Relaxed structures from a DFT study of one Au atom on free-standing monolayer 1H-MoSe2 with O in place of one Se of the upper face

They can include metastable forms and reference structures, such as a clean host or a free molecule. Learned potentials proposed many of the starting structures, and made any amorphous part.

A slab (AuMo27OSe53, net moment 1 μB), relaxed in r2SCAN+rVV10:
82
Lattice="14.8664 8.5831 0 -14.8664 8.5831 0 0 0 17" pbc="T T F"
Se 0.016 0.016 5.685
Se -4.948 2.872 5.948
Se -1.648 2.856 5.909
Se 1.676 2.864 5.904
Se 4.978 2.877 5.946
Se -9.891 5.732 5.936
Se 0.013 5.736 5.936
Se 9.92 5.73 5.947
Se -11.552 8.609 5.905
Se 11.581 8.602 5.915
Se -1.625 14.316 5.922
Se 1.655 14.315 5.905
Se -6.594 5.734 5.96
Se -3.292 5.725 5.956
Se 3.316 5.729 5.954
Se 6.616 5.735 5.959
Se -8.247 8.6 5.957
Se -4.945 8.591 5.966
Se -1.639 8.591 5.96
Se 1.664 8.595 5.963
Se 4.966 8.596 5.966
Se 8.275 8.601 5.955
Se -6.587 11.457 5.969
Se -3.288 11.458 5.965
Se 0.009 11.451 5.952
Se 3.308 11.459 5.958
Se 6.617 11.456 5.96
Mo -1.532 0.9 7.5
Mo 1.563 0.909 7.494
Mo 0.028 15.404 7.49
Mo -6.594 3.824 7.616
Mo -3.282 3.799 7.597
Mo 0.014 3.8 7.564
Mo 3.308 3.803 7.595
Mo 6.62 3.827 7.619
Mo -11.566 6.7 7.564
Mo -8.256 6.69 7.61
Mo -4.94 6.678 7.619
Mo -1.635 6.672 7.609
Mo 1.66 6.675 7.61
Mo 4.963 6.682 7.618
Mo 8.273 6.694 7.604
Mo 11.592 6.698 7.58
Mo -6.598 9.549 7.624
Mo -3.288 9.543 7.615
Mo -9.922 9.554 7.596
Mo 0.011 9.551 7.619
Mo 3.311 9.554 7.621
Mo 6.624 9.551 7.619
Mo 9.95 9.551 7.601
Mo -4.933 12.42 7.626
Mo -1.625 12.425 7.609
Mo 1.645 12.431 7.601
Mo 4.96 12.42 7.61
O 0.021 0.014 8.516
Se -1.594 2.779 9.213
Se 1.624 2.781 9.211
Se -11.649 8.605 9.21
Se 11.677 8.606 9.224
Se -1.588 14.392 9.225
Se 1.615 14.402 9.214
Se -4.927 2.863 9.265
Se 4.951 2.864 9.264
Se -6.602 5.733 9.272
Se -3.279 5.703 9.266
Se 0.013 5.69 9.252
Se 3.304 5.705 9.265
Se 6.624 5.738 9.273
Se -9.931 5.755 9.253
Se 9.952 5.757 9.267
Se -8.276 8.598 9.267
Se -4.942 8.59 9.278
Se -1.637 8.582 9.273
Se 1.661 8.585 9.273
Se 4.967 8.595 9.275
Se 8.297 8.6 9.266
Se -6.593 11.46 9.282
Se -3.272 11.475 9.281
Se 0.015 11.472 9.274
Se 3.298 11.48 9.267
Se 6.613 11.463 9.272
Au -2.922 13.59 11.315

A slab (AuMo27OSe53, net moment 1 μB), relaxed in r2SCAN+rVV10:
82
Lattice="14.8664 8.5831 0 -14.8664 8.5831 0 0 0 17" pbc="T T F"
Se -0.001 0 5.941
Se -1.664 2.858 6.147
Se 1.663 2.858 6.147
Se -11.56 8.595 6.147
Se 11.558 8.595 6.147
Se -1.644 14.297 6.148
Se 1.642 14.297 6.148
Se -4.963 2.865 6.197
Se 4.962 2.865 6.197
Se -9.908 5.72 6.191
Se -6.608 5.724 6.215
Se -3.307 5.72 6.208
Se -0.001 5.727 6.191
Se 3.305 5.72 6.208
Se 6.607 5.724 6.215
Se 9.906 5.72 6.191
Se -8.261 8.586 6.208
Se -4.956 8.583 6.222
Se -1.655 8.582 6.215
Se 1.653 8.582 6.215
Se 4.954 8.583 6.222
Se 8.259 8.586 6.208
Se -6.606 11.443 6.215
Se -3.302 11.444 6.209
Se -0.001 11.436 6.197
Se 3.3 11.444 6.208
Se 6.604 11.443 6.215
Mo -1.561 0.901 7.729
Mo 1.56 0.901 7.729
Mo -0.001 15.365 7.73
Mo -3.293 3.791 7.845
Mo -0.001 3.785 7.814
Mo 3.292 3.791 7.845
Mo -11.589 6.691 7.814
Mo 11.588 6.691 7.814
Mo -9.938 9.539 7.845
Mo 9.936 9.539 7.845
Mo -1.638 12.419 7.845
Mo 1.636 12.419 7.845
Mo -6.607 3.814 7.869
Mo 6.605 3.814 7.869
Mo -8.272 6.679 7.864
Mo -4.954 6.67 7.874
Mo -1.649 6.664 7.864
Mo 1.648 6.664 7.864
Mo 4.952 6.67 7.874
Mo 8.27 6.679 7.864
Mo -6.614 9.538 7.874
Mo -3.301 9.542 7.875
Mo -0.001 9.539 7.869
Mo 3.299 9.542 7.874
Mo 6.612 9.538 7.874
Mo -4.947 12.407 7.864
Mo 4.946 12.407 7.864
O -0.001 0 8.778
Se -4.937 2.85 9.513
Se -1.606 2.757 9.461
Se 1.605 2.758 9.461
Se 4.935 2.85 9.513
Se -9.952 5.745 9.504
Se -6.617 5.723 9.526
Se -3.292 5.691 9.519
Se -0.001 5.675 9.504
Se 3.291 5.691 9.518
Se 6.615 5.723 9.526
Se 9.95 5.746 9.504
Se -11.676 8.595 9.461
Se -8.293 8.588 9.518
Se -4.956 8.583 9.531
Se -1.649 8.575 9.526
Se 1.647 8.575 9.526
Se 4.955 8.583 9.531
Se 8.291 8.588 9.519
Se 11.674 8.595 9.461
Se -6.603 11.452 9.526
Se -3.284 11.47 9.519
Se -0.001 11.467 9.514
Se 3.282 11.47 9.519
Se 6.601 11.452 9.526
Se -1.586 14.397 9.461
Se 1.585 14.397 9.461
Au -0.001 0.014 11.059

A slab (AuMo27OSe53, net moment 1 μB), relaxed in r2SCAN+rVV10:
82
Lattice="14.8664 8.5831 0 -14.8664 8.5831 0 0 0 17" pbc="T T F"
Se -0.001 0.001 5.782
Se -1.662 2.854 6.01
Se 1.66 2.854 6.01
Se 4.966 2.866 6.033
Se -9.911 5.722 6.031
Se -3.307 5.723 6.048
Se -0.001 5.722 6.043
Se 3.305 5.723 6.048
Se 9.909 5.722 6.031
Se -11.57 8.598 6
Se -8.265 8.59 6.049
Se 8.263 8.59 6.049
Se 11.567 8.598 6
Se -0.001 11.437 6.042
Se 9.898 11.45 6.033
Se -1.638 14.303 6.001
Se 1.636 14.304 6.002
Se -6.61 5.728 6.053
Se 6.608 5.728 6.054
Se -4.956 8.587 6.061
Se -1.653 8.579 6.061
Se 1.651 8.579 6.061
Se 4.954 8.587 6.061
Se -6.602 11.445 6.053
Se -3.297 11.446 6.051
Se 3.295 11.446 6.051
Se 6.6 11.445 6.053
Mo 1.545 0.89 7.591
Mo 13.319 9.474 7.592
Mo -0.001 15.381 7.591
Mo -6.612 3.816 7.706
Mo -3.31 3.798 7.681
Mo -0.001 3.785 7.676
Mo 3.308 3.799 7.681
Mo 6.61 3.816 7.706
Mo -11.586 6.69 7.66
Mo -8.274 6.681 7.703
Mo -4.956 6.675 7.714
Mo -1.65 6.662 7.712
Mo 1.648 6.661 7.712
Mo 4.954 6.675 7.713
Mo 8.272 6.681 7.703
Mo 11.584 6.69 7.66
Mo -9.939 9.544 7.689
Mo -6.614 9.541 7.713
Mo -3.301 9.543 7.717
Mo -0.001 9.539 7.714
Mo 3.299 9.543 7.717
Mo 6.612 9.541 7.713
Mo 9.937 9.544 7.689
Mo -4.946 12.408 7.704
Mo -1.635 12.419 7.692
Mo 1.633 12.419 7.692
Mo 4.944 12.408 7.704
O -0.001 17.163 8.613
Se -1.606 2.754 9.322
Se 1.604 2.754 9.322
Se -9.948 5.745 9.347
Se 9.946 5.745 9.346
Se -11.666 8.592 9.309
Se 11.664 8.592 9.309
Se -1.594 14.391 9.308
Se 1.592 14.391 9.308
Se -4.947 2.854 9.355
Se 4.944 2.854 9.355
Se -6.619 5.726 9.364
Se -3.3 5.694 9.361
Se -0.001 5.682 9.36
Se 3.297 5.695 9.361
Se 6.617 5.726 9.364
Se -8.292 8.59 9.358
Se -4.959 8.586 9.371
Se -1.651 8.576 9.371
Se 1.649 8.576 9.371
Se 4.957 8.586 9.371
Se 8.289 8.59 9.358
Se -6.601 11.453 9.365
Se -3.286 11.47 9.362
Se -0.001 11.465 9.361
Se 3.283 11.47 9.362
Se 6.599 11.453 9.365
Au -0.002 1.769 11.218

A slab (AuMo27OSe53, net moment 1 μB), relaxed in r2SCAN+rVV10:
82
Lattice="14.8664 8.5831 0 -14.8664 8.5831 0 0 0 17" pbc="T T F"
Au -1.717 15.543 5.713
Se 0.008 0.005 7.682
Se 1.663 2.848 7.917
Se -1.661 2.851 7.908
Se -9.908 5.719 7.946
Se 0 5.723 7.946
Se 9.904 5.718 7.94
Se -11.568 8.598 7.918
Se 11.562 8.597 7.907
Se -1.641 14.31 7.926
Se 1.639 14.302 7.907
Se -6.609 5.721 7.971
Se -3.306 5.713 7.964
Se 3.305 5.713 7.966
Se 6.606 5.722 7.97
Se -8.263 8.585 7.966
Se -4.958 8.577 7.977
Se -1.655 8.576 7.971
Se 1.654 8.576 7.97
Se 4.954 8.581 7.977
Se 8.26 8.586 7.965
Se -9.905 11.445 7.956
Se -6.605 11.44 7.971
Se -3.302 11.434 7.963
Se 0.001 11.426 7.952
Se 3.297 11.443 7.964
Se 6.603 11.441 7.971
Se 9.902 11.446 7.954
Mo 1.55 0.895 9.513
Mo 13.32 9.473 9.493
Mo 0.006 15.387 9.497
Mo -3.295 3.786 9.603
Mo 0 3.786 9.572
Mo 3.296 3.788 9.607
Mo -8.272 6.677 9.62
Mo -4.954 6.665 9.63
Mo -1.649 6.659 9.619
Mo 1.648 6.66 9.62
Mo 4.952 6.668 9.63
Mo 8.271 6.676 9.618
Mo 11.578 6.692 9.569
Mo -9.935 9.539 9.607
Mo -6.613 9.534 9.63
Mo -3.303 9.534 9.63
Mo 0.002 9.531 9.625
Mo 3.298 9.539 9.629
Mo 6.611 9.535 9.63
Mo 9.932 9.543 9.609
Mo -8.26 12.395 9.625
Mo -4.944 12.405 9.617
Mo -1.637 12.395 9.611
Mo 1.63 12.417 9.601
Mo 4.945 12.405 9.619
Mo 8.258 12.395 9.626
Mo 3.281 15.27 9.572
O 0.001 0.001 10.523
Se -1.609 2.761 11.215
Se 1.609 2.77 11.225
Se -11.662 8.589 11.224
Se 11.666 8.592 11.218
Se -1.594 14.384 11.209
Se 1.591 14.388 11.217
Se -4.94 2.851 11.274
Se -6.618 5.72 11.283
Se -3.292 5.687 11.275
Se -0.001 5.675 11.261
Se 3.293 5.691 11.277
Se 6.616 5.722 11.281
Se 9.947 5.742 11.26
Se -8.289 8.585 11.277
Se -4.957 8.577 11.287
Se -1.649 8.569 11.281
Se 1.649 8.57 11.283
Se 4.953 8.582 11.287
Se 8.287 8.585 11.276
Se -9.926 11.433 11.275
Se -6.6 11.449 11.28
Se 6.599 11.449 11.282
Se -3.288 11.46 11.279
Se 0.001 11.455 11.275
Se 3.28 11.468 11.272
Se 4.917 14.324 11.261

A slab (AuMo27OSe53, net moment 1 μB), relaxed in r2SCAN+rVV10:
82
Lattice="14.8664 8.5831 0 -14.8664 8.5831 0 0 0 17" pbc="T T F"
Au 0.002 2.035 5.758
Se -0.001 17.155 7.623
Se -1.665 2.853 7.856
Se 1.663 2.853 7.856
Se 4.965 2.866 7.907
Se -6.611 5.724 7.926
Se -3.312 5.719 7.919
Se -0.001 5.728 7.89
Se 3.309 5.719 7.919
Se 6.608 5.724 7.926
Se -11.566 8.592 7.856
Se -8.264 8.586 7.918
Se -4.958 8.583 7.932
Se -1.656 8.58 7.925
Se 1.653 8.58 7.925
Se 4.956 8.583 7.932
Se 8.261 8.586 7.918
Se 11.563 8.592 7.856
Se -6.604 11.442 7.925
Se -3.299 11.442 7.921
Se -0.001 11.433 7.912
Se 3.296 11.442 7.921
Se 6.602 11.442 7.925
Se 9.899 11.449 7.907
Se -4.958 14.3 7.9
Se -1.635 14.296 7.872
Se 1.633 14.296 7.872
Se 4.956 14.3 7.9
Mo -13.322 9.472 9.439
Mo 13.32 9.473 9.439
Mo -0.001 3.788 9.514
Mo -3.28 15.27 9.524
Mo 3.278 15.27 9.524
Mo -0.001 15.368 9.472
Mo -3.307 3.795 9.565
Mo 3.305 3.795 9.565
Mo -8.274 6.678 9.573
Mo -4.957 6.671 9.585
Mo -1.65 6.659 9.57
Mo 1.648 6.659 9.57
Mo 4.954 6.671 9.585
Mo 8.272 6.678 9.573
Mo -9.941 9.541 9.554
Mo -6.616 9.537 9.584
Mo -3.302 9.539 9.585
Mo -0.001 9.534 9.58
Mo 3.3 9.539 9.585
Mo 6.613 9.537 9.584
Mo 9.938 9.541 9.554
Mo -8.258 12.396 9.58
Mo -4.946 12.405 9.575
Mo -1.637 12.412 9.563
Mo 1.635 12.412 9.563
Mo 4.944 12.405 9.575
Mo 8.256 12.396 9.58
O -0.001 17.163 10.465
Se -1.609 2.764 11.162
Se 1.607 2.764 11.161
Se -6.62 5.723 11.236
Se -3.295 5.695 11.232
Se -0.001 5.672 11.209
Se 3.293 5.695 11.232
Se 6.618 5.723 11.236
Se 9.949 5.744 11.214
Se -11.672 8.594 11.165
Se -8.296 8.588 11.227
Se -4.959 8.583 11.242
Se -1.65 8.569 11.235
Se 1.648 8.569 11.235
Se 4.957 8.583 11.242
Se 8.293 8.588 11.227
Se 11.67 8.594 11.165
Se -9.925 11.432 11.228
Se -6.601 11.45 11.237
Se 6.599 11.45 11.237
Se 9.923 11.432 11.228
Se -3.286 11.464 11.232
Se -0.001 11.457 11.23
Se 3.284 11.464 11.232
Se 4.915 14.327 11.214
Se -1.598 14.384 11.181
Se 1.596 14.384 11.18

A slab (AuMo27OSe53, net moment 1 μB), relaxed in r2SCAN+rVV10:
82
Lattice="14.8664 8.5831 0 -14.8664 8.5831 0 0 0 17" pbc="T T F"
Se 0.621 16.739 6.406
Au -1.256 0.967 6.669
Se -1.666 3.368 6.952
Se 11.247 8.401 6.996
Se -11.335 8.523 7.044
Se 1.658 2.822 7.076
Se 0.038 5.916 7.142
Se -3.322 5.993 7.126
Se 8.038 8.46 7.116
Se 1.807 14.125 7.064
Se -1.621 14.294 7.069
Se -9.79 5.652 7.157
Se -6.541 5.702 7.219
Se 3.285 5.714 7.193
Se 6.533 5.655 7.205
Se 4.906 8.547 7.233
Se -8.179 8.551 7.195
Se 1.673 8.633 7.22
Se -4.947 8.656 7.237
Se -1.631 8.695 7.216
Se -9.895 11.417 7.162
Se -6.627 11.419 7.213
Se 0.035 11.449 7.185
Se 3.377 11.396 7.202
Se 6.663 11.401 7.218
Se 10.024 11.369 7.22
Se -3.3 11.472 7.205
Se -5.059 14.219 7.161
Mo -13.171 9.32 8.55
Mo 11.956 10.258 8.645
Mo 0.154 15.27 8.56
Mo 0.048 3.976 8.728
Mo -11.482 6.629 8.735
Mo -3.345 15.174 8.739
Mo 3.288 3.753 8.789
Mo -3.239 4.185 8.805
Mo 9.629 9.273 8.806
Mo -9.86 9.506 8.813
Mo 1.717 12.366 8.833
Mo -1.607 12.453 8.811
Mo -6.54 3.778 8.856
Mo -8.205 6.647 8.858
Mo 4.916 6.627 8.879
Mo 8.168 6.619 8.854
Mo -4.938 6.75 8.89
Mo 1.662 6.72 8.862
Mo -1.641 6.792 8.857
Mo -6.606 9.547 8.892
Mo 3.311 9.538 8.897
Mo 6.567 9.484 8.884
Mo -3.282 9.603 8.889
Mo 0.028 9.591 8.879
Mo -8.291 12.351 8.866
Mo -4.984 12.385 8.862
Mo 5.013 12.367 8.861
O -14.683 8.497 9.339
Se 1.556 2.655 10.295
Se -1.581 2.946 10.343
Se -1.518 14.479 10.342
Se -11.619 8.546 10.366
Se 11.535 8.515 10.366
Se 10.078 11.341 10.382
Se 1.657 14.372 10.376
Se 3.258 5.633 10.502
Se -9.897 5.717 10.482
Se -6.565 5.685 10.525
Se 6.553 5.653 10.536
Se 0.014 5.765 10.494
Se -8.265 8.555 10.524
Se -1.621 8.669 10.544
Se -9.97 11.39 10.491
Se -6.626 11.446 10.545
Se 6.669 11.424 10.524
Se -3.259 11.536 10.512
Se 0.023 11.521 10.506
Se 3.342 11.463 10.538
Se -4.96 14.297 10.48
Se -3.273 5.886 10.592
Se 4.919 8.537 10.552
Se 8.133 8.472 10.594
Se -4.943 8.65 10.556
Se 1.657 8.606 10.55

A slab (AuMo27OSe53, net moment 1 μB), relaxed in r2SCAN+rVV10:
82
Lattice="14.8664 8.5831 0 -14.8664 8.5831 0 0 0 17" pbc="T T F"
Se 0.447 16.667 6.464
Se -1.877 3.457 6.771
Se 1.751 2.833 6.92
Se 0.004 5.934 7.018
Se -3.373 6.057 7.048
Se 8.054 8.446 7.047
Se 11.348 8.436 6.992
Se -11.35 8.472 6.958
Se 1.821 14.102 7.022
Se 6.532 5.647 7.144
Se 3.286 5.713 7.103
Se -8.193 8.549 7.139
Se 1.661 8.636 7.135
Se -1.652 8.722 7.138
Se -9.892 11.4 7.095
Se 3.372 11.381 7.14
Se 0.02 11.456 7.128
Se -5.056 14.232 7.114
Se 5.074 14.218 7.103
Se -1.633 14.31 7.084
Se -6.562 5.706 7.158
Se 4.911 8.538 7.16
Se -4.973 8.687 7.173
Se -6.629 11.432 7.162
Se 6.651 11.391 7.153
Se 9.965 11.351 7.155
Se -3.308 11.488 7.159
Au -0.594 1.49 7.334
Mo -0.007 3.961 8.54
Mo -13.122 9.29 8.47
Mo -2.933 1.718 8.57
Mo 0.217 15.236 8.578
Mo 3.275 3.75 8.703
Mo -3.301 4.231 8.717
Mo 9.627 9.259 8.743
Mo -9.891 9.483 8.746
Mo -3.384 15.178 8.726
Mo 3.394 15.192 8.69
Mo -8.216 6.642 8.801
Mo 4.906 6.62 8.803
Mo 8.163 6.613 8.801
Mo 1.639 6.708 8.754
Mo -4.97 6.783 8.825
Mo -1.661 6.809 8.76
Mo 3.305 9.516 8.823
Mo 6.569 9.474 8.816
Mo -6.624 9.559 8.837
Mo -3.302 9.611 8.831
Mo 0.018 9.588 8.807
Mo -8.304 12.347 8.806
Mo 1.715 12.336 8.782
Mo 5.008 12.348 8.804
Mo -4.987 12.394 8.82
Mo -1.615 12.432 8.781
Mo 8.301 12.361 8.796
O 0.279 16.908 9.438
Se 1.504 2.655 10.151
Se -1.635 3.033 10.245
Se -11.614 8.528 10.327
Se 11.554 8.544 10.316
Se 10.06 11.343 10.308
Se -1.532 14.459 10.317
Se 3.227 5.625 10.41
Se -0.006 5.72 10.351
Se -10.003 11.382 10.415
Se 1.711 14.308 10.364
Se 4.978 14.279 10.432
Se 6.529 5.649 10.473
Se -6.576 5.689 10.466
Se 9.879 5.715 10.456
Se -3.294 5.923 10.508
Se 4.914 8.522 10.479
Se 8.131 8.467 10.536
Se -8.286 8.557 10.461
Se 1.642 8.572 10.462
Se -4.965 8.666 10.503
Se -1.628 8.66 10.47
Se 3.343 11.425 10.477
Se 6.662 11.408 10.465
Se -6.646 11.452 10.492
Se -3.272 11.525 10.473
Se 0.024 11.492 10.461
